Relaxed structures: Cmcm SrSn(010) on F-43m InSb(110)

4 cells of SrSn(010) on 3 of InSb(110), with [001] along [1-10]; the film is strained by +2.6% and −3.5% in the plane and +0.3% along its normal. The learned potential PET-MAD placed the film on the substrate, for up to three pairs of terminations. DFT then relaxed up to 6 Å on each side of the interface, with the rest of the substrate held and the rest of the film rigid, and the same atoms of each slab alone.

The strained slab of Cmcm SrSn(010) alone (16 Sn and 16 Sr atoms), relaxed in r2SCAN+rVV10:
32
Lattice="4.6157 0 0 0 19.5826 0 0 0 22.4" pbc="T T F"
Sr 2.297 1.862 6.577
Sr 2.297 6.758 6.577
Sr 2.297 11.654 6.577
Sr 2.297 16.549 6.577
Sn 4.605 4.31 7.15
Sn 4.605 9.206 7.15
Sn 4.605 14.102 7.15
Sn 4.605 18.997 7.15
Sn 2.296 4.31 9.089
Sn 2.296 9.205 9.089
Sn 2.296 14.101 9.089
Sn 2.296 18.997 9.089
Sr 4.604 1.862 9.819
Sr 4.604 6.758 9.819
Sr 4.604 11.653 9.819
Sr 4.604 16.549 9.819
Sr 2.296 4.31 12.564
Sr 2.296 9.206 12.564
Sr 2.296 14.102 12.564
Sr 2.296 18.997 12.564
Sn 4.605 1.866 13.289
Sn 4.605 6.761 13.289
Sn 4.605 11.657 13.289
Sn 4.605 16.553 13.289
Sn 2.298 1.857 15.218
Sn 2.298 6.753 15.218
Sn 2.298 11.648 15.218
Sn 2.298 16.544 15.218
Sr 4.607 4.31 15.76
Sr 4.607 9.206 15.76
Sr 4.607 14.101 15.76
Sr 4.607 18.997 15.76
